Relaxed structures: Fd-3m ZnGa2O4(100) on I4/mcm Ba3TiS5(001)

2 cells of ZnGa2O4(100) on 1 of Ba3TiS5(001), with [010] along [100]; the film is strained by +1.3% and +1.3% in the plane and −1.5% along its normal. The learned potential PET-MAD placed the film on the substrate, for up to three pairs of terminations. DFT then relaxed up to 6 Å on each side of the interface, with the rest of the substrate held and the rest of the film rigid, and the same atoms of each slab alone.

The interface (18 Ba, 36 Ga, 72 O, 30 S, 6 Ti and 18 Zn atoms), relaxed in r2SCAN+rVV10:
180
Lattice="8.4275 0 0 0 8.4275 0 0 0 56" pbc="T T F"
S 3.976 4.101 7.188
Ba 3.47 6.873 7.464
Ba 1.348 3.05 7.576
S 2.66 0.915 9.328
S 1.265 5.568 9.369
S 7.304 2.8 9.515
S 5.559 7.115 9.579
Ti 0.041 4.239 10.756
Ba 4.325 4.189 10.779
Ti 4.16 8.4 10.762
Ba 8.389 0.002 11.068
S 5.363 1.309 12.121
S 1.359 3.022 12.122
S 7.19 5.414 12.191
S 2.994 7.146 12.202
S 0 0 14.256
Ba 2.854 1.36 14.256
Ba 7.067 2.854 14.256
S 4.214 4.214 14.256
Ba 1.36 5.574 14.256
Ba 5.574 7.067 14.256
S 5.47 1.257 16.364
S 1.257 2.957 16.364
S 7.171 5.47 16.364
S 2.957 7.171 16.364
Ba 0 0 17.723
Ti 4.214 0 17.723
Ti 0 4.214 17.723
Ba 4.214 4.214 17.723
S 2.957 1.257 19.083
S 7.171 2.957 19.083
S 1.257 5.47 19.083
S 5.47 7.171 19.083
S 0 0 21.19
Ba 5.574 1.36 21.19
Ba 1.36 2.854 21.19
S 4.214 4.214 21.19
Ba 7.067 5.574 21.19
Ba 2.854 7.067 21.19
S 2.923 1.139 23.253
S 7.162 3.084 23.31
S 1.223 5.503 23.285
S 5.45 7.125 23.279
Ba 8.384 0.039 24.406
Ba 4.165 4.156 24.39
Ti 4.175 8.34 24.69
Ti 0 4.301 24.759
S 5.518 1.293 25.802
S 1.367 2.922 25.866
S 3.068 6.926 26.1
S 7.381 5.689 26.238
Ba 5.304 7.658 28.113
Ba 1.249 4.712 28.34
S 5.448 2.225 29.677
O 1.867 2.681 29.865
O 5.153 5.865 29.897
O 3.492 8.268 29.955
O 7.864 4.302 30.068
Ga 3.229 1.588 30.218
Ga 6.086 4.391 30.259
Zn 0.407 3.002 31.106
Zn 4.466 7.163 31.18
Ga 5.621 1.952 32.08
O 3.579 2.105 32.125
O 5.454 3.999 32.124
O 7.638 1.82 32.231
O 7.834 6.353 32.206
O 1.227 8.143 32.168
O 5.75 8.379 32.243
O 1.516 4.237 32.327
O 3.309 6.037 32.318
Ga 3.498 4.046 32.37
Ga 1.295 6.244 32.388
Ga 7.762 8.239 32.366
Zn 2.374 0.895 33.212
Zn 6.659 5.189 33.226
O 5.692 1.884 34.111
Ga 7.676 2.005 34.247
Ga 5.563 8.324 34.246
O 7.559 0.015 34.272
O 1.254 2.094 34.34
O 7.785 3.985 34.335
Ga 1.361 4.082 34.29
O 3.38 4.186 34.266
O 1.486 6.081 34.299
Ga 3.477 6.2 34.294
O 5.464 6.317 34.341
O 3.579 8.205 34.331
Zn 4.568 2.999 35.301
Zn 0.3 7.267 35.336
O 7.793 2.096 36.242
O 1.252 3.992 36.241
O 3.579 6.31 36.242
O 5.466 8.206 36.241
Ga 1.361 1.991 36.318
Ga 7.682 4.098 36.315
Ga 5.575 6.204 36.318
Ga 3.468 8.312 36.315
O 3.359 1.886 36.392
O 5.686 4.203 36.393
O 7.573 6.099 36.392
O 1.472 8.417 36.393
Zn 6.628 0.938 37.34
Zn 2.415 5.152 37.34
O 1.468 1.881 38.291
O 7.576 4.208 38.289
O 5.681 6.094 38.291
O 3.363 8.422 38.289
Ga 3.469 1.991 38.365
O 5.471 2.1 38.441
O 3.574 3.989 38.44
Ga 5.576 4.097 38.366
Ga 7.682 6.205 38.365
O 1.257 6.314 38.441
O 7.787 8.203 38.44
Ga 1.362 8.31 38.366
Zn 0.308 3.045 39.389
Zn 4.522 7.259 39.389
O 3.579 2.096 40.339
O 5.466 3.992 40.339
O 7.793 6.31 40.339
O 1.252 8.206 40.339
Ga 5.575 1.991 40.415
Ga 3.468 4.098 40.412
Ga 1.361 6.204 40.415
Ga 7.682 8.312 40.412
O 7.573 1.886 40.489
O 1.472 4.203 40.49
O 3.359 6.099 40.489
O 5.686 8.417 40.49
Zn 2.415 0.938 41.438
Zn 6.628 5.152 41.438
O 5.681 1.881 42.388
O 3.363 4.208 42.386
O 1.468 6.094 42.388
O 7.576 8.422 42.386
Ga 7.682 1.991 42.462
O 1.257 2.1 42.538
O 7.787 3.989 42.538
Ga 1.362 4.097 42.464
Ga 3.469 6.205 42.462
O 5.471 6.314 42.538
O 3.574 8.203 42.538
Ga 5.576 8.31 42.464
Zn 4.516 3.037 43.446
Zn 0.302 7.251 43.446
O 7.789 2.101 44.442
O 1.256 3.989 44.446
O 3.575 6.315 44.442
O 5.47 8.203 44.446
O 3.35 1.889 44.543
Ga 1.354 1.977 44.505
Ga 7.699 4.104 44.518
O 5.695 4.188 44.527
O 7.564 6.103 44.543
Ga 5.568 6.191 44.505
Ga 3.485 8.318 44.518
O 1.481 8.402 44.527
Zn 6.584 0.99 45.531
Zn 2.37 5.204 45.531
O 3.346 0.018 46.528
O 1.497 1.805 46.47
Ga 3.46 2.038 46.486
Ga 5.577 4.024 46.454
O 7.56 4.232 46.528
O 5.711 6.018 46.47
Ga 7.673 6.252 46.486
Ga 1.363 8.238 46.454
O 5.364 2.132 46.624
O 1.15 6.346 46.624
O 3.606 4.029 46.702
O 7.82 8.243 46.702
Zn 0.333 3.007 47.73
Zn 4.547 7.221 47.73
Ga 6.94 0.571 48.419
Ga 2.726 4.785 48.419
O 7.496 2.136 48.767
O 1.822 3.387 48.801
O 3.283 6.35 48.767
O 6.036 7.601 48.801

The strained slab of Fd-3m ZnGa2O4(100) alone (36 Ga, 72 O and 18 Zn atoms), relaxed in r2SCAN+rVV10:
126
Lattice="8.4275 0 0 0 8.4275 0 0 0 32" pbc="T T F"
O 3.46 0.12 6.553
O 7.466 3.625 6.55
O 5.356 6.138 6.585
O 2.424 3.321 7.049
Ga 6.294 4.795 7.05
Ga 3.048 1.665 7.108
Zn 4.395 7.315 7.644
Zn 0.439 3.31 7.673
O 5.367 3.961 8.647
Ga 3.298 4.08 8.738
O 7.743 6.343 8.773
O 1.126 8.206 8.825
O 5.676 0.047 8.914
O 7.55 1.866 8.948
O 3.639 2.034 8.914
O 3.21 6.083 8.87
Ga 5.59 2.049 9.014
Ga 1.231 6.316 9.036
Ga 7.648 8.277 8.982
O 1.304 4.336 9.064
Zn 2.32 0.866 9.939
Zn 6.608 5.183 9.908
O 3.314 4.202 10.791
O 5.658 1.903 10.917
Ga 7.665 1.994 10.93
Ga 3.436 6.176 10.893
Ga 5.515 8.315 10.922
O 7.502 8.418 10.919
O 1.218 2.104 11.013
O 7.719 3.995 11.02
Ga 1.316 4.117 10.962
O 1.441 6.13 10.953
O 5.414 6.305 10.986
O 3.539 8.182 11.001
Zn 4.445 3.071 11.953
Zn 0.246 7.271 12.004
O 7.743 2.093 12.905
O 1.202 3.989 12.905
O 3.53 6.306 12.905
O 5.416 8.202 12.905
Ga 1.312 1.987 12.981
Ga 7.632 4.095 12.978
Ga 5.525 6.201 12.981
Ga 3.418 8.308 12.978
O 3.309 1.882 13.055
O 5.636 4.199 13.056
O 7.523 6.096 13.055
O 1.423 8.413 13.056
Zn 6.579 0.934 14.004
Zn 2.365 5.148 14.004
O 1.418 1.877 14.955
Ga 3.419 1.988 15.028
Ga 5.526 4.093 15.03
O 7.527 4.205 14.953
O 5.632 6.09 14.955
Ga 7.633 6.201 15.028
Ga 1.312 8.307 15.03
O 3.313 8.418 14.953
O 5.421 2.097 15.105
O 3.524 3.986 15.104
O 1.208 6.31 15.105
O 7.738 8.199 15.104
Zn 0.258 3.041 16.053
Zn 4.472 7.255 16.053
O 3.53 2.093 17.003
O 5.416 3.989 17.002
O 7.743 6.306 17.003
O 1.202 8.202 17.002
Ga 5.525 1.987 17.079
Ga 3.418 4.095 17.076
Ga 1.312 6.201 17.079
Ga 7.632 8.308 17.076
O 7.523 1.882 17.153
O 1.423 4.199 17.154
O 3.309 6.096 17.153
O 5.636 8.413 17.154
Zn 2.365 0.934 18.102
Zn 6.579 5.148 18.102
O 3.313 4.205 19.05
O 7.527 8.418 19.05
O 5.632 1.877 19.052
Ga 7.633 1.988 19.126
Ga 1.312 4.093 19.127
O 1.418 6.09 19.052
Ga 3.419 6.201 19.126
Ga 5.526 8.307 19.127
O 1.208 2.097 19.202
O 7.738 3.986 19.201
O 5.421 6.31 19.202
O 3.524 8.199 19.201
Zn 4.466 3.034 20.11
Zn 0.253 7.247 20.11
O 7.739 2.098 21.106
O 1.206 3.986 21.11
O 3.525 6.311 21.106
O 5.42 8.199 21.11
O 3.301 1.886 21.207
Ga 1.304 1.973 21.169
Ga 7.649 4.101 21.182
O 5.645 4.185 21.191
O 7.514 6.1 21.207
Ga 5.518 6.187 21.169
Ga 3.435 8.314 21.182
O 1.432 8.398 21.191
Zn 6.534 0.987 22.194
Zn 2.32 5.2 22.194
O 1.448 1.801 23.134
Ga 3.41 2.034 23.15
Ga 5.527 4.02 23.118
O 5.661 6.015 23.134
Ga 7.624 6.248 23.15
Ga 1.314 8.234 23.118
O 3.296 0.014 23.192
O 7.51 4.228 23.192
O 5.314 2.128 23.288
O 1.1 6.342 23.288
O 3.556 4.025 23.365
O 7.77 8.239 23.365
Zn 0.283 3.004 24.394
Zn 4.497 7.217 24.394
Ga 6.89 0.568 25.083
Ga 2.677 4.781 25.083
O 7.447 2.132 25.43
O 3.233 6.346 25.43
O 1.772 3.384 25.465
O 5.986 7.597 25.465

The interface (18 Ba, 36 Ga, 72 O, 30 S, 6 Ti and 18 Zn atoms), relaxed in r2SCAN+rVV10:
180
Lattice="8.4275 0 0 0 8.4275 0 0 0 56" pbc="T T F"
S 3.976 4.101 7.29
Ba 3.47 6.873 7.566
Ba 1.348 3.05 7.678
S 2.66 0.915 9.43
S 1.265 5.568 9.471
S 7.304 2.8 9.617
S 5.559 7.115 9.681
Ti 0.041 4.239 10.858
Ba 4.325 4.189 10.881
Ti 4.16 8.4 10.864
Ba 8.389 0.002 11.17
S 5.363 1.309 12.223
S 1.359 3.022 12.224
S 7.19 5.414 12.293
S 2.994 7.146 12.304
S 0 0 14.358
Ba 2.854 1.36 14.358
Ba 7.067 2.854 14.358
S 4.214 4.214 14.358
Ba 1.36 5.574 14.358
Ba 5.574 7.067 14.358
S 5.47 1.257 16.466
S 1.257 2.957 16.466
S 7.171 5.47 16.466
S 2.957 7.171 16.466
Ba 0 0 17.825
Ti 4.214 0 17.825
Ti 0 4.214 17.825
Ba 4.214 4.214 17.825
S 2.957 1.257 19.185
S 7.171 2.957 19.185
S 1.257 5.47 19.185
S 5.47 7.171 19.185
S 0 0 21.292
Ba 5.574 1.36 21.292
Ba 1.36 2.854 21.292
S 4.214 4.214 21.292
Ba 7.067 5.574 21.292
Ba 2.854 7.067 21.292
S 7.244 2.961 23.326
S 2.973 1.197 23.358
S 1.287 5.474 23.387
S 5.387 7.139 23.433
Ba 4.267 4.169 24.504
Ba 8.423 8.411 24.516
Ti 0.06 4.176 24.77
Ti 4.175 8.426 24.851
S 5.556 1.379 25.957
S 1.473 2.952 26.04
S 7.188 5.505 26.017
S 2.804 7.377 26.335
Ba 1.007 5.246 28.097
Ba 3.869 1.244 28.457
S 3.79 4.361 29.386
O 0.916 2.899 29.623
O 4.877 7.634 29.746
O 6.051 2.083 30.027
O 1.741 6.841 29.983
Ga 3.559 6.433 30.107
Ga 7.785 2.364 30.172
Zn 2.275 3.558 30.934
Zn 6.186 7.572 31.088
Ga 1.296 6.875 31.811
Ga 5.522 2.579 31.857
O 1.54 0.348 31.995
O 3.535 2.391 32.028
O 7.659 2.692 32.031
O 5.779 4.507 31.957
O 7.683 6.687 31.966
O 3.43 6.855 32.022
O 1.148 4.811 32.054
O 5.386 0.557 32.194
Ga 7.617 4.647 32.228
Ga 3.403 0.375 32.25
Zn 0.422 1.489 33.089
Zn 4.626 5.664 33.058
O 1.226 6.714 33.915
O 5.457 2.506 33.957
O 7.596 0.397 34.147
Ga 5.597 0.534 34.101
O 3.573 0.61 34.126
Ga 3.494 2.613 34.068
O 1.503 2.741 34.147
O 3.375 4.601 34.131
Ga 1.396 4.751 34.051
O 7.806 4.847 34.091
Ga 7.704 6.849 34.073
O 5.721 6.919 34.149
Zn 6.605 3.629 35.104
Zn 2.372 7.822 35.105
O 5.7 0.399 36.043
O 3.382 2.727 36.043
O 1.487 4.613 36.043
O 7.596 6.94 36.043
Ga 7.702 0.508 36.119
Ga 1.381 2.615 36.116
Ga 3.488 4.722 36.119
Ga 5.594 6.829 36.116
O 1.276 0.619 36.194
O 7.807 2.506 36.193
O 5.49 4.833 36.194
O 3.593 6.72 36.193
Zn 4.541 1.562 37.142
Zn 0.327 5.776 37.142
O 7.812 0.615 38.093
O 1.271 2.51 38.09
O 3.598 4.829 38.093
O 5.484 6.724 38.09
O 3.378 0.405 38.242
Ga 1.382 0.509 38.168
Ga 7.701 2.616 38.166
O 5.703 2.721 38.242
O 7.592 4.618 38.242
Ga 5.596 4.723 38.168
Ga 3.488 6.83 38.166
O 1.489 6.935 38.242
Zn 2.434 3.669 39.191
Zn 6.647 7.883 39.191
O 1.487 0.399 40.14
O 7.596 2.727 40.14
O 5.7 4.613 40.14
O 3.382 6.94 40.14
Ga 3.488 0.508 40.217
Ga 5.594 2.615 40.214
Ga 7.702 4.722 40.217
Ga 1.381 6.829 40.214
O 5.49 0.619 40.291
O 3.593 2.506 40.291
O 1.276 4.833 40.291
O 7.807 6.72 40.291
Zn 0.327 1.562 41.239
Zn 4.541 5.776 41.239
O 3.598 0.615 42.19
O 5.484 2.51 42.188
O 7.812 4.829 42.19
O 1.271 6.724 42.188
O 7.592 0.405 42.34
Ga 5.596 0.509 42.265
Ga 3.488 2.616 42.264
O 1.489 2.721 42.339
O 3.378 4.618 42.34
Ga 1.382 4.723 42.265
Ga 7.701 6.83 42.264
O 5.703 6.935 42.339
Zn 6.594 3.724 43.276
Zn 2.38 7.938 43.276
O 5.698 0.382 44.237
O 3.373 2.727 44.241
O 1.484 4.596 44.237
O 7.587 6.94 44.241
Ga 7.721 0.511 44.305
O 7.829 2.535 44.269
Ga 1.4 2.597 44.307
Ga 3.507 4.725 44.305
O 3.615 6.749 44.269
Ga 5.614 6.811 44.307
O 1.26 0.646 44.445
O 5.474 4.859 44.445
Zn 4.444 1.482 45.315
Zn 0.231 5.696 45.315
Ga 7.628 2.732 46.141
Ga 3.414 6.946 46.141
O 7.747 0.74 46.252
O 5.695 2.643 46.342
O 3.533 4.953 46.252
O 1.482 6.857 46.342
O 3.283 0.37 46.431
O 1.214 2.584 46.373
O 7.497 4.584 46.431
O 5.427 6.798 46.373
Ga 1.344 0.555 46.571
Ga 5.557 4.769 46.571
Zn 2.075 4.087 47.274
Zn 6.289 8.301 47.274
Ga 5.428 2.53 48.267
Ga 1.214 6.743 48.267
O 0.971 0.042 48.367
O 5.185 4.256 48.367
O 5.758 0.901 48.731
O 1.544 5.115 48.731

The strained slab of Fd-3m ZnGa2O4(100) alone (36 Ga, 72 O and 18 Zn atoms), relaxed in r2SCAN+rVV10:
126
Lattice="8.4275 0 0 0 8.4275 0 0 0 33.6" pbc="T T F"
O 1.002 2.704 7.268
O 5.216 6.918 7.268
O 6.059 2.207 7.625
O 1.845 6.421 7.625
Ga 7.789 2.417 7.712
Ga 3.575 6.631 7.712
Zn 2.023 3.239 8.726
Zn 6.237 7.452 8.726
Ga 5.562 2.542 9.424
Ga 1.348 6.756 9.424
O 1.547 0.265 9.572
O 3.54 2.404 9.627
O 7.695 2.676 9.642
O 5.761 4.479 9.572
O 7.754 6.618 9.627
O 3.482 6.889 9.642
O 5.391 0.508 9.736
O 1.177 4.722 9.735
Ga 3.398 0.391 9.854
Ga 7.612 4.605 9.854
Zn 0.424 1.428 10.672
Zn 4.638 5.642 10.672
O 5.48 2.451 11.544
O 1.266 6.665 11.545
Ga 5.616 0.485 11.684
O 3.595 0.592 11.723
Ga 3.526 2.592 11.685
Ga 1.403 4.699 11.684
O 7.808 4.806 11.723
Ga 7.74 6.806 11.685
O 7.612 0.354 11.751
O 1.527 2.678 11.756
O 3.398 4.568 11.751
O 5.741 6.892 11.757
Zn 6.615 3.577 12.71
Zn 2.401 7.79 12.71
O 5.72 0.359 13.653
Ga 7.722 0.468 13.729
Ga 1.4 2.575 13.726
O 3.402 2.686 13.653
O 1.506 4.572 13.653
Ga 3.508 4.682 13.729
Ga 5.614 6.788 13.726
O 7.616 6.9 13.653
O 1.296 0.579 13.804
O 7.827 2.466 13.803
O 5.509 4.793 13.804
O 3.613 6.679 13.803
Zn 4.561 1.521 14.752
Zn 0.347 5.735 14.752
O 7.832 0.574 15.703
O 1.29 2.469 15.701
O 3.618 4.788 15.703
O 5.504 6.683 15.701
Ga 1.402 0.469 15.778
Ga 7.721 2.575 15.777
Ga 5.616 4.682 15.778
Ga 3.507 6.789 15.777
O 3.398 0.364 15.853
O 5.723 2.68 15.852
O 7.612 4.578 15.853
O 1.509 6.894 15.852
Zn 2.454 3.628 16.801
Zn 6.667 7.842 16.801
O 1.506 0.359 17.75
Ga 3.508 0.468 17.827
Ga 5.614 2.575 17.824
O 7.616 2.686 17.751
O 5.72 4.572 17.75
Ga 7.722 4.682 17.827
Ga 1.4 6.788 17.824
O 3.402 6.9 17.751
O 5.509 0.579 17.902
O 3.613 2.466 17.901
O 1.296 4.793 17.902
O 7.827 6.679 17.901
Zn 0.347 1.521 18.85
Zn 4.561 5.735 18.85
O 3.618 0.574 19.8
O 5.504 2.469 19.798
O 7.832 4.788 19.8
O 1.29 6.683 19.798
Ga 5.616 0.469 19.876
Ga 3.507 2.575 19.874
O 1.509 2.68 19.949
Ga 1.402 4.682 19.876
Ga 7.721 6.789 19.874
O 5.723 6.894 19.949
O 7.612 0.364 19.95
O 3.398 4.578 19.95
Zn 6.613 3.683 20.887
Zn 2.4 7.897 20.887
O 5.718 0.342 21.848
O 1.504 4.555 21.848
Ga 7.741 0.471 21.915
O 7.849 2.495 21.879
Ga 1.42 2.557 21.917
O 3.393 2.686 21.851
Ga 3.527 4.684 21.915
O 3.635 6.708 21.879
Ga 5.633 6.77 21.917
O 7.606 6.9 21.851
O 1.28 0.605 22.056
O 5.493 4.819 22.056
Zn 4.464 1.442 22.925
Zn 0.251 5.655 22.925
Ga 7.648 2.691 23.751
Ga 3.434 6.905 23.751
O 7.766 0.699 23.862
O 3.553 4.913 23.862
O 3.303 0.33 24.041
O 1.233 2.543 23.984
O 5.715 2.603 23.953
O 7.516 4.544 24.041
O 1.501 6.816 23.953
O 5.447 6.757 23.984
Ga 1.363 0.515 24.181
Ga 5.577 4.729 24.181
Zn 2.095 4.046 24.884
Zn 6.309 8.26 24.884
Ga 5.447 2.489 25.878
Ga 1.234 6.703 25.878
O 0.991 0.001 25.977
O 5.205 4.215 25.977
O 5.777 0.86 26.342
O 1.563 5.074 26.342
